Relaxed structures from a DFT study of Ni substituting for Al at the Σ3 (111)[1-10] symmetric tilt grain boundary in CsCl-type NiAl

They can include metastable forms and reference structures, such as a clean host or a free molecule. Learned potentials proposed many of the starting structures, and made any amorphous part.

A periodic cell (Al63Ni65), relaxed in r2SCAN with the first 20 atoms held:
128
Lattice="8.0999 0 0 4.05 7.0148 0 0 0 27.1272" pbc="T T T"
Al 1.012 0.585 0
Al 5.062 0.585 0
Al 3.037 4.092 0
Al 7.087 4.092 0
Ni 5.062 2.923 1.181
Ni 9.112 2.923 1.181
Ni 7.087 6.43 1.181
Ni 11.137 6.43 1.181
Al 3.037 1.754 1.759
Al 7.087 1.754 1.759
Al 5.062 5.261 1.759
Al 9.112 5.261 1.759
Al 3.037 1.754 25.368
Al 7.087 1.754 25.368
Al 5.062 5.261 25.368
Al 9.112 5.261 25.368
Ni 5.062 2.923 25.946
Ni 9.112 2.923 25.946
Ni 7.087 6.43 25.946
Ni 11.137 6.43 25.946
Ni 1.013 0.585 2.59
Ni 5.062 0.585 2.584
Ni 3.037 4.092 2.584
Ni 7.088 4.092 2.584
Al 5.065 2.924 3.524
Al 9.115 2.928 3.528
Al 7.093 6.43 3.528
Al 11.137 6.43 3.528
Ni 3.043 1.757 4.282
Ni 7.088 1.757 4.283
Ni 5.066 5.26 4.283
Ni 9.116 5.263 4.302
Al 1.016 0.587 5.11
Al 5.066 0.585 5.122
Al 3.039 4.095 5.122
Al 7.092 4.095 5.123
Ni 5.066 2.925 5.967
Ni 9.116 2.928 5.986
Ni 7.094 6.431 5.986
Ni 11.139 6.431 5.985
Al 3.047 1.759 6.779
Al 7.084 1.759 6.779
Al 5.066 5.255 6.779
Al 9.116 5.263 6.793
Ni 1.014 0.586 7.528
Ni 5.065 0.578 7.606
Ni 3.033 4.097 7.606
Ni 7.097 4.098 7.606
Al 5.066 2.925 8.451
Al 9.117 2.87 8.48
Al 7.044 6.46 8.48
Al 11.188 6.459 8.479
Ni 3.051 1.761 9.274
Ni 7.084 1.761 9.273
Ni 5.067 5.255 9.272
Ni 9.117 5.264 9.261
Ni 1.019 0.589 9.985
Al 5.068 0.587 10.041
Al 3.042 4.096 10.041
Al 7.094 4.096 10.041
Ni 5.071 2.928 10.979
Ni 9.121 2.931 10.982
Ni 7.098 6.434 10.982
Ni 11.143 6.434 10.98
Al 3.032 1.751 11.765
Al 7.111 1.75 11.763
Al 5.071 5.283 11.763
Al 9.121 5.266 11.798
Ni 1.022 0.59 12.328
Ni 5.072 0.595 12.379
Ni 3.051 4.095 12.379
Ni 7.091 4.094 12.379
Al 5.071 2.928 13.551
Al 9.12 2.92 13.553
Al 7.088 6.439 13.553
Al 11.153 6.439 13.553
Ni 1.023 0.591 14.713
Ni 5.074 0.595 14.736
Ni 3.052 4.097 14.737
Ni 7.096 4.097 14.737
Al 3.046 1.759 15.316
Al 7.099 1.759 15.316
Al 5.073 5.269 15.316
Al 9.123 5.268 15.306
Ni 5.072 2.929 16.142
Ni 9.122 2.93 16.139
Ni 7.098 6.436 16.139
Ni 11.147 6.436 16.139
Al 1.02 0.59 17.069
Al 5.07 0.589 17.08
Al 3.045 4.097 17.08
Al 7.095 4.097 17.081
Ni 3.044 1.758 17.849
Ni 7.094 1.758 17.849
Ni 5.069 5.265 17.849
Ni 9.119 5.265 17.842
Al 5.068 2.927 18.673
Al 9.118 2.927 18.671
Al 7.094 6.434 18.671
Al 11.143 6.434 18.671
Ni 1.016 0.587 19.527
Ni 5.066 0.588 19.535
Ni 3.042 4.094 19.534
Ni 7.091 4.094 19.535
Al 3.041 1.756 20.342
Al 7.092 1.756 20.342
Al 5.067 5.265 20.342
Al 9.117 5.264 20.339
Ni 5.067 2.926 21.148
Ni 9.117 2.927 21.146
Ni 7.093 6.433 21.146
Ni 11.141 6.433 21.146
Al 1.016 0.587 22.008
Al 5.066 0.587 22.01
Al 3.041 4.095 22.01
Al 7.091 4.095 22.01
Ni 3.04 1.756 22.834
Ni 7.091 1.756 22.834
Ni 5.066 5.264 22.834
Ni 9.116 5.264 22.834
Al 5.065 2.924 23.602
Al 9.115 2.924 23.601
Al 7.09 6.432 23.601
Al 11.14 6.432 23.601
Ni 1.013 0.585 24.543
Ni 5.063 0.585 24.544
Ni 3.038 4.092 24.543
Ni 7.088 4.093 24.543

A periodic cell (Al63Ni65), relaxed in r2SCAN with the first 20 atoms held:
128
Lattice="8.0999 0 0 4.05 7.0148 0 0 0 27.1272" pbc="T T T"
Al 1.012 0.585 0
Al 5.062 0.585 0
Al 3.037 4.092 0
Al 7.087 4.092 0
Ni 5.062 2.923 1.181
Ni 9.112 2.923 1.181
Ni 7.087 6.43 1.181
Ni 11.137 6.43 1.181
Al 3.037 1.754 1.759
Al 7.087 1.754 1.759
Al 5.062 5.261 1.759
Al 9.112 5.261 1.759
Al 3.037 1.754 25.368
Al 7.087 1.754 25.368
Al 5.062 5.261 25.368
Al 9.112 5.261 25.368
Ni 5.062 2.923 25.946
Ni 9.112 2.923 25.946
Ni 7.087 6.43 25.946
Ni 11.137 6.43 25.946
Ni 1.013 0.585 2.586
Ni 5.062 0.586 2.59
Ni 3.038 4.092 2.59
Ni 7.087 4.092 2.591
Al 5.065 2.924 3.532
Al 9.115 2.923 3.529
Al 7.089 6.432 3.529
Al 11.141 6.432 3.529
Ni 3.041 1.756 4.301
Ni 7.091 1.756 4.302
Ni 5.066 5.263 4.302
Ni 9.115 5.263 4.293
Al 1.016 0.587 5.126
Al 5.065 0.587 5.127
Al 3.041 4.094 5.127
Al 7.091 4.094 5.127
Ni 5.066 2.925 5.996
Ni 9.116 2.92 5.984
Ni 7.087 6.435 5.984
Ni 11.145 6.435 5.984
Al 3.041 1.756 6.805
Al 7.091 1.756 6.805
Al 5.066 5.263 6.805
Al 9.116 5.263 6.788
Ni 1.016 0.587 7.609
Ni 5.065 0.587 7.603
Ni 3.041 4.094 7.603
Ni 7.09 4.094 7.604
Al 5.067 2.926 8.475
Al 9.117 2.924 8.463
Al 7.09 6.434 8.463
Al 11.144 6.434 8.463
Ni 3.038 1.754 9.32
Ni 7.098 1.755 9.321
Ni 5.068 5.271 9.321
Ni 9.118 5.265 9.271
Al 1.019 0.588 10.061
Al 5.069 0.584 10.058
Al 3.04 4.098 10.058
Al 7.097 4.098 10.058
Ni 5.071 2.928 10.973
Ni 9.121 2.906 10.991
Ni 7.077 6.447 10.991
Ni 11.166 6.447 10.992
Al 9.123 5.267 11.786
Al 3.094 1.786 11.915
Al 7.049 1.787 11.917
Al 5.072 5.212 11.917
Ni 1.022 0.591 12.386
Ni 5.072 0.559 12.394
Ni 3.02 4.113 12.394
Ni 7.126 4.115 12.393
Ni 5.071 2.928 13.563
Al 9.121 2.939 13.563
Al 7.105 6.43 13.563
Al 11.136 6.43 13.563
Ni 1.022 0.591 14.741
Ni 5.072 0.559 14.733
Ni 3.02 4.113 14.733
Ni 7.126 4.115 14.734
Al 3.094 1.786 15.212
Al 7.049 1.787 15.21
Al 5.072 5.212 15.21
Al 9.123 5.267 15.34
Ni 9.121 2.906 16.136
Ni 7.077 6.447 16.136
Ni 11.166 6.447 16.136
Ni 5.071 2.928 16.154
Al 1.019 0.588 17.066
Al 5.069 0.584 17.069
Al 3.04 4.098 17.069
Al 7.097 4.098 17.069
Ni 3.038 1.754 17.807
Ni 7.098 1.754 17.806
Ni 5.068 5.271 17.806
Ni 9.118 5.264 17.856
Al 5.067 2.926 18.652
Al 9.117 2.924 18.663
Al 7.09 6.434 18.664
Al 11.144 6.434 18.663
Ni 1.016 0.587 19.518
Ni 5.065 0.587 19.524
Ni 3.04 4.093 19.524
Ni 7.09 4.094 19.523
Al 3.041 1.756 20.322
Al 7.091 1.756 20.322
Al 5.066 5.263 20.322
Al 9.116 5.263 20.339
Ni 5.066 2.925 21.131
Ni 9.116 2.92 21.143
Ni 7.087 6.435 21.143
Ni 11.145 6.435 21.143
Al 1.016 0.587 22.001
Al 5.065 0.587 22
Al 3.04 4.094 22
Al 7.09 4.094 22
Ni 3.041 1.756 22.825
Ni 7.09 1.756 22.825
Ni 5.066 5.263 22.825
Ni 9.115 5.263 22.834
Al 5.065 2.924 23.595
Al 9.114 2.923 23.598
Al 7.088 6.432 23.598
Al 11.141 6.432 23.598
Ni 1.013 0.585 24.541
Ni 5.062 0.586 24.537
Ni 3.038 4.092 24.537
Ni 7.087 4.092 24.537

A periodic cell (Al63Ni65), relaxed in r2SCAN with the first 20 atoms held:
128
Lattice="8.0999 0 0 4.05 7.0148 0 0 0 27.1272" pbc="T T T"
Al 1.012 0.585 0
Al 5.062 0.585 0
Al 3.037 4.092 0
Al 7.087 4.092 0
Ni 5.062 2.923 1.181
Ni 9.112 2.923 1.181
Ni 7.087 6.43 1.181
Ni 11.137 6.43 1.181
Al 3.037 1.754 1.759
Al 7.087 1.754 1.759
Al 5.062 5.261 1.759
Al 9.112 5.261 1.759
Al 3.037 1.754 25.368
Al 7.087 1.754 25.368
Al 5.062 5.261 25.368
Al 9.112 5.261 25.368
Ni 5.062 2.923 25.946
Ni 9.112 2.923 25.946
Ni 7.087 6.43 25.946
Ni 11.137 6.43 25.946
Ni 1.012 0.585 2.588
Ni 5.063 0.585 2.588
Ni 3.038 4.093 2.588
Ni 7.088 4.092 2.588
Al 5.063 2.923 3.527
Al 9.117 2.923 3.527
Al 7.089 6.434 3.527
Al 11.14 6.432 3.528
Ni 3.041 1.756 4.307
Ni 7.09 1.756 4.29
Ni 5.065 5.263 4.29
Ni 9.116 5.263 4.289
Al 1.015 0.587 5.126
Al 5.066 0.587 5.127
Al 3.041 4.095 5.127
Al 7.091 4.094 5.121
Ni 5.063 2.924 5.978
Ni 9.119 2.924 5.978
Ni 7.091 6.436 5.978
Ni 11.142 6.433 5.979
Al 3.041 1.756 6.812
Al 7.091 1.756 6.787
Al 5.066 5.264 6.787
Al 9.117 5.264 6.787
Ni 1.014 0.586 7.609
Ni 5.067 0.586 7.609
Ni 3.041 4.096 7.609
Ni 7.091 4.095 7.588
Al 5.069 2.927 8.453
Al 9.115 2.927 8.452
Al 7.092 6.431 8.452
Al 11.142 6.433 8.455
Ni 7.093 1.749 9.285
Ni 3.043 1.757 9.33
Ni 5.061 5.269 9.285
Ni 9.125 5.269 9.284
Al 7.094 4.096 10.043
Al 1.041 0.601 10.059
Al 5.046 0.601 10.06
Al 3.044 4.07 10.06
Ni 5.082 2.934 10.969
Ni 9.109 2.934 10.968
Ni 7.095 6.423 10.969
Ni 11.145 6.435 10.963
Al 7.096 1.755 11.816
Al 5.068 5.269 11.816
Al 9.124 5.268 11.815
Ni 3.046 1.759 11.862
Ni 1.026 0.593 12.374
Ni 5.068 0.593 12.375
Ni 3.047 4.093 12.375
Ni 7.097 4.098 12.381
Al 5.021 2.899 13.526
Al 9.171 2.899 13.525
Al 11.146 6.436 13.539
Al 7.096 6.493 13.525
Ni 1.024 0.591 14.733
Ni 5.071 0.591 14.733
Ni 3.047 4.097 14.733
Ni 7.097 4.098 14.721
Al 3.047 1.759 15.307
Al 7.097 1.764 15.298
Al 5.076 5.264 15.298
Al 9.117 5.264 15.298
Ni 5.068 2.926 16.126
Ni 9.125 2.927 16.125
Ni 7.097 6.44 16.125
Ni 11.147 6.436 16.14
Al 1.02 0.589 17.074
Al 5.068 0.589 17.075
Al 3.044 4.095 17.075
Al 7.094 4.096 17.064
Ni 3.043 1.758 17.849
Ni 7.093 1.759 17.835
Ni 5.07 5.264 17.835
Ni 9.118 5.264 17.835
Al 5.068 2.927 18.664
Al 9.117 2.927 18.664
Al 7.093 6.433 18.664
Al 11.143 6.434 18.666
Ni 1.017 0.587 19.529
Ni 5.064 0.588 19.53
Ni 3.04 4.092 19.53
Ni 7.09 4.094 19.52
Al 3.041 1.756 20.339
Al 7.091 1.756 20.334
Al 5.066 5.264 20.334
Al 9.116 5.264 20.334
Ni 5.066 2.926 21.143
Ni 9.116 2.926 21.143
Ni 7.091 6.433 21.143
Ni 11.141 6.433 21.142
Al 1.015 0.587 22.006
Al 5.066 0.587 22.006
Al 3.041 4.094 22.006
Al 7.09 4.094 22.003
Ni 3.041 1.756 22.834
Ni 7.09 1.756 22.83
Ni 5.066 5.263 22.83
Ni 9.115 5.263 22.83
Al 5.065 2.925 23.6
Al 9.114 2.925 23.599
Al 7.089 6.431 23.6
Al 11.14 6.432 23.599
Ni 1.013 0.585 24.542
Ni 5.062 0.585 24.541
Ni 3.038 4.092 24.541
Ni 7.088 4.093 24.541

A slab (Al63Ni65), relaxed in r2SCAN with the first 20 atoms held:
128
Lattice="8.0999 0 0 4.05 7.0148 0 0 0 38.69" pbc="T T F"
Al 3.035 1.76 18.097
Al 7.085 1.76 18.097
Al 5.06 5.267 18.097
Al 9.11 5.267 18.097
Ni 5.06 2.929 18.69
Ni 9.11 2.929 18.69
Ni 7.085 6.436 18.69
Ni 11.135 6.436 18.69
Al 1.01 0.59 19.867
Al 5.06 0.59 19.867
Al 3.035 4.098 19.867
Al 7.085 4.098 19.867
Ni 5.06 2.929 21.057
Ni 9.11 2.929 21.057
Ni 7.085 6.436 21.057
Ni 11.135 6.436 21.057
Al 3.035 1.76 21.625
Al 7.085 1.76 21.625
Al 5.06 5.267 21.625
Al 9.11 5.267 21.625
Al 4.941 2.854 6.619
Al 9.23 2.854 6.619
Al 11.136 6.429 6.564
Al 7.085 6.569 6.619
Ni 0.992 0.574 7.395
Ni 5.078 0.574 7.395
Ni 3.035 4.112 7.395
Ni 7.085 4.092 7.375
Ni 3.036 1.755 8
Al 7.086 1.761 8.035
Al 5.066 5.259 8.035
Al 9.105 5.259 8.035
Ni 5.082 2.937 9.007
Ni 9.089 2.937 9.007
Ni 7.085 6.406 9.007
Ni 11.136 6.431 8.988
Al 1.034 0.601 9.771
Al 5.037 0.601 9.771
Al 3.036 4.068 9.771
Al 7.086 4.095 9.794
Ni 3.036 1.756 10.539
Ni 7.086 1.754 10.588
Ni 5.058 5.266 10.588
Ni 9.113 5.266 10.588
Al 5.061 2.927 11.443
Al 9.11 2.927 11.443
Al 7.085 6.433 11.443
Al 11.136 6.434 11.425
Ni 1.005 0.586 12.254
Ni 5.066 0.586 12.255
Ni 3.036 4.103 12.255
Ni 7.086 4.096 12.284
Al 3.035 1.757 13.059
Al 7.085 1.757 13.087
Al 5.06 5.265 13.087
Al 9.11 5.264 13.087
Ni 5.058 2.925 13.894
Ni 9.113 2.925 13.894
Ni 7.085 6.437 13.895
Ni 11.135 6.434 13.887
Al 1.01 0.588 14.744
Al 5.06 0.588 14.744
Al 3.035 4.096 14.744
Al 7.085 4.096 14.753
Ni 3.035 1.757 15.557
Ni 7.085 1.756 15.574
Ni 5.059 5.265 15.574
Ni 9.111 5.265 15.574
Al 5.058 2.926 16.343
Al 9.112 2.926 16.343
Al 7.085 6.437 16.343
Al 11.135 6.435 16.341
Ni 1.009 0.59 17.28
Ni 5.061 0.59 17.28
Ni 3.035 4.099 17.28
Ni 7.085 4.098 17.283
Ni 1.01 0.59 22.46
Ni 5.06 0.59 22.46
Ni 3.035 4.097 22.46
Ni 7.085 4.097 22.46
Al 5.06 2.927 23.397
Al 9.11 2.927 23.397
Al 7.085 6.434 23.397
Al 11.135 6.434 23.397
Ni 3.035 1.757 24.157
Ni 7.085 1.756 24.156
Ni 5.06 5.264 24.156
Ni 9.11 5.264 24.156
Al 1.01 0.587 24.99
Al 5.06 0.587 24.99
Al 3.035 4.095 24.99
Al 7.085 4.095 24.99
Ni 5.06 2.926 25.845
Ni 9.11 2.926 25.845
Ni 7.085 6.433 25.845
Ni 11.135 6.433 25.845
Al 3.035 1.756 26.653
Al 7.085 1.756 26.653
Al 5.06 5.263 26.653
Al 9.11 5.263 26.653
Ni 1.01 0.586 27.467
Ni 5.06 0.586 27.467
Ni 3.035 4.093 27.467
Ni 7.085 4.093 27.467
Al 5.06 2.925 28.331
Al 9.11 2.925 28.331
Al 7.085 6.432 28.331
Al 11.135 6.432 28.331
Ni 3.035 1.755 29.136
Ni 7.085 1.755 29.136
Ni 5.06 5.262 29.136
Ni 9.11 5.262 29.136
Al 1.01 0.586 29.916
Al 5.06 0.586 29.916
Al 3.035 4.094 29.916
Al 7.085 4.094 29.916
Ni 5.06 2.924 30.857
Ni 9.11 2.923 30.858
Ni 7.085 6.431 30.857
Ni 11.135 6.431 30.858
Al 3.035 1.755 31.673
Al 7.084 1.755 31.673
Al 5.06 5.262 31.673
Al 9.11 5.262 31.673
Ni 1.01 0.586 32.183
Ni 5.06 0.585 32.183
Ni 3.035 4.093 32.183
Ni 7.085 4.093 32.183

A slab (Al63Ni65), relaxed in r2SCAN with the first 20 atoms held:
128
Lattice="8.0999 0 0 4.05 7.0148 0 0 0 38.69" pbc="T T F"
Al 3.035 1.76 18.097
Al 7.085 1.76 18.097
Al 5.06 5.267 18.097
Al 9.11 5.267 18.097
Ni 5.06 2.929 18.69
Ni 9.11 2.929 18.69
Ni 7.085 6.436 18.69
Ni 11.135 6.436 18.69
Al 1.01 0.59 19.867
Al 5.06 0.59 19.867
Al 3.035 4.098 19.867
Al 7.085 4.098 19.867
Ni 5.06 2.929 21.057
Ni 9.11 2.929 21.057
Ni 7.085 6.436 21.057
Ni 11.135 6.436 21.057
Al 3.035 1.76 21.625
Al 7.085 1.76 21.625
Al 5.06 5.267 21.625
Al 9.11 5.267 21.625
Al 5.059 2.902 6.548
Al 7.1 6.436 6.549
Al 11.117 6.436 6.549
Al 9.108 2.919 6.553
Ni 1.009 0.584 7.383
Ni 5.059 0.581 7.436
Ni 3.031 4.085 7.383
Ni 7.087 4.085 7.383
Al 3.047 1.743 8.091
Al 7.07 1.743 8.092
Al 5.059 5.258 8.065
Al 9.109 5.275 8.091
Ni 5.059 2.928 8.964
Ni 9.109 2.922 8.976
Ni 7.078 6.425 8.964
Ni 11.14 6.425 8.964
Al 1.009 0.584 9.794
Ni 5.059 0.585 9.829
Al 3.036 4.094 9.793
Al 7.082 4.094 9.793
Ni 3.033 1.759 10.592
Ni 7.086 1.759 10.593
Ni 5.059 5.265 10.611
Ni 9.109 5.26 10.592
Al 5.059 2.879 11.407
Al 9.109 2.926 11.431
Al 7.126 6.457 11.405
Al 11.093 6.457 11.405
Ni 1.01 0.581 12.26
Ni 5.06 0.59 12.303
Ni 3.042 4.101 12.26
Ni 7.077 4.101 12.26
Al 3.028 1.761 13.09
Al 7.091 1.761 13.09
Al 5.059 5.265 13.079
Al 9.109 5.258 13.089
Ni 5.059 2.929 13.882
Ni 9.109 2.926 13.895
Ni 7.083 6.432 13.881
Ni 11.136 6.432 13.881
Al 1.01 0.588 14.748
Al 5.059 0.588 14.747
Al 3.035 4.096 14.748
Al 7.084 4.096 14.748
Ni 3.034 1.758 15.577
Ni 7.085 1.758 15.578
Ni 5.06 5.264 15.561
Ni 9.11 5.263 15.577
Al 5.06 2.929 16.34
Al 9.11 2.926 16.342
Al 7.082 6.433 16.339
Al 11.137 6.433 16.339
Ni 1.01 0.59 17.284
Ni 5.06 0.591 17.275
Ni 3.035 4.098 17.284
Ni 7.085 4.098 17.284
Ni 1.01 0.59 22.46
Ni 5.06 0.59 22.461
Ni 3.035 4.097 22.46
Ni 7.085 4.097 22.46
Al 5.06 2.926 23.397
Al 9.11 2.927 23.397
Al 7.085 6.434 23.397
Al 11.135 6.434 23.397
Ni 3.035 1.757 24.157
Ni 7.085 1.757 24.157
Ni 5.06 5.264 24.156
Ni 9.11 5.264 24.156
Al 1.01 0.587 24.99
Al 5.06 0.587 24.991
Al 3.035 4.095 24.99
Al 7.085 4.095 24.991
Ni 5.06 2.926 25.845
Ni 9.11 2.926 25.845
Ni 7.085 6.433 25.845
Ni 11.135 6.433 25.845
Al 3.035 1.756 26.653
Al 7.085 1.756 26.653
Al 5.06 5.263 26.653
Al 9.11 5.263 26.653
Ni 1.01 0.586 27.468
Ni 5.06 0.586 27.467
Ni 3.035 4.093 27.468
Ni 7.085 4.093 27.468
Al 5.06 2.925 28.331
Al 9.11 2.925 28.331
Al 7.085 6.432 28.331
Al 11.135 6.432 28.331
Ni 3.035 1.755 29.136
Ni 7.085 1.755 29.137
Ni 5.06 5.262 29.136
Ni 9.11 5.262 29.136
Al 1.01 0.586 29.917
Al 5.06 0.586 29.916
Al 3.035 4.094 29.916
Al 7.085 4.094 29.917
Ni 5.06 2.924 30.858
Ni 9.11 2.924 30.858
Ni 7.085 6.431 30.858
Ni 11.135 6.431 30.858
Al 3.035 1.755 31.673
Al 7.085 1.755 31.673
Al 5.059 5.262 31.673
Al 9.109 5.262 31.673
Ni 1.01 0.586 32.184
Ni 5.06 0.586 32.184
Ni 3.034 4.093 32.183
Ni 7.084 4.093 32.184

A slab (Al63Ni65, net moment 0.8 μB), relaxed in r2SCAN with the first 20 atoms held:
128
Lattice="8.0999 0 0 4.05 7.0148 0 0 0 38.69" pbc="T T F"
Al 3.035 1.76 18.097
Al 7.085 1.76 18.097
Al 5.06 5.267 18.097
Al 9.11 5.267 18.097
Ni 5.06 2.929 18.69
Ni 9.11 2.929 18.69
Ni 7.085 6.436 18.69
Ni 11.135 6.436 18.69
Al 1.01 0.59 19.867
Al 5.06 0.59 19.867
Al 3.035 4.098 19.867
Al 7.085 4.098 19.867
Ni 5.06 2.929 21.057
Ni 9.11 2.929 21.057
Ni 7.085 6.436 21.057
Ni 11.135 6.436 21.057
Al 3.035 1.76 21.625
Al 7.085 1.76 21.625
Al 5.06 5.267 21.625
Al 9.11 5.267 21.625
Al 5.059 2.924 6.522
Al 9.108 2.924 6.523
Al 7.084 6.431 6.523
Al 11.134 6.431 6.523
Ni 1.009 0.582 7.366
Ni 5.059 0.582 7.366
Ni 3.034 4.09 7.366
Ni 7.083 4.089 7.366
Al 3.034 1.752 8.04
Al 7.084 1.752 8.04
Al 5.059 5.259 8.04
Al 9.109 5.259 8.039
Ni 5.059 2.921 8.955
Ni 9.109 2.921 8.955
Ni 7.084 6.428 8.955
Ni 11.133 6.428 8.956
Al 1.009 0.584 9.781
Al 5.059 0.584 9.781
Al 3.034 4.091 9.781
Al 7.084 4.091 9.781
Ni 3.034 1.754 10.591
Ni 7.084 1.754 10.591
Ni 5.059 5.261 10.591
Ni 9.109 5.261 10.59
Al 5.059 2.923 11.422
Al 9.109 2.923 11.422
Al 7.084 6.43 11.422
Al 11.134 6.43 11.422
Ni 1.009 0.588 12.27
Ni 5.059 0.588 12.269
Ni 3.034 4.095 12.269
Ni 7.084 4.095 12.269
Al 3.034 1.756 13.082
Al 7.084 1.756 13.082
Al 5.059 5.263 13.083
Al 9.109 5.263 13.082
Ni 5.059 2.924 13.886
Ni 9.109 2.924 13.886
Ni 7.084 6.431 13.886
Ni 11.134 6.431 13.886
Al 1.009 0.587 14.75
Al 5.059 0.587 14.75
Al 3.034 4.095 14.75
Al 7.084 4.095 14.75
Ni 3.035 1.757 15.568
Ni 7.084 1.757 15.568
Ni 5.059 5.264 15.568
Ni 9.109 5.264 15.568
Al 5.059 2.926 16.341
Al 9.11 2.926 16.341
Al 7.085 6.434 16.341
Al 11.135 6.434 16.341
Ni 1.01 0.59 17.281
Ni 5.06 0.59 17.282
Ni 3.035 4.098 17.282
Ni 7.085 4.098 17.282
Ni 1.01 0.589 22.469
Ni 5.06 0.589 22.461
Ni 3.034 4.098 22.46
Ni 7.086 4.098 22.46
Al 5.06 2.926 23.394
Al 9.11 2.929 23.401
Al 7.087 6.432 23.402
Al 11.133 6.432 23.402
Ni 3.037 1.758 24.148
Ni 7.083 1.758 24.148
Ni 5.06 5.262 24.147
Ni 9.11 5.264 24.162
Al 1.01 0.588 24.989
Al 5.06 0.586 24.992
Al 3.034 4.096 24.992
Al 7.087 4.096 24.992
Ni 5.06 2.926 25.829
Ni 9.11 2.929 25.859
Ni 7.088 6.432 25.859
Ni 11.133 6.432 25.859
Al 3.041 1.761 26.641
Al 7.079 1.761 26.641
Al 5.06 5.258 26.641
Al 9.11 5.265 26.656
Ni 1.01 0.588 27.425
Ni 5.06 0.578 27.475
Ni 3.028 4.1 27.475
Ni 7.093 4.1 27.475
Al 5.06 2.926 28.324
Al 9.11 2.875 28.361
Al 7.039 6.46 28.362
Al 11.181 6.46 28.361
Ni 3.054 1.767 29.111
Ni 7.067 1.767 29.112
Ni 5.06 5.241 29.111
Ni 9.11 5.264 29.113
Ni 1.01 0.586 29.882
Al 5.06 0.582 29.91
Al 3.031 4.097 29.909
Al 7.089 4.097 29.909
Ni 5.06 2.925 30.849
Ni 9.11 2.926 30.851
Ni 7.086 6.432 30.853
Ni 11.134 6.433 30.853
Al 3.022 1.749 31.611
Al 7.098 1.749 31.612
Al 5.06 5.279 31.611
Al 9.11 5.263 31.658
Ni 1.01 0.588 32.145
Ni 5.06 0.604 32.171
Ni 3.049 4.087 32.171
Ni 7.071 4.087 32.171
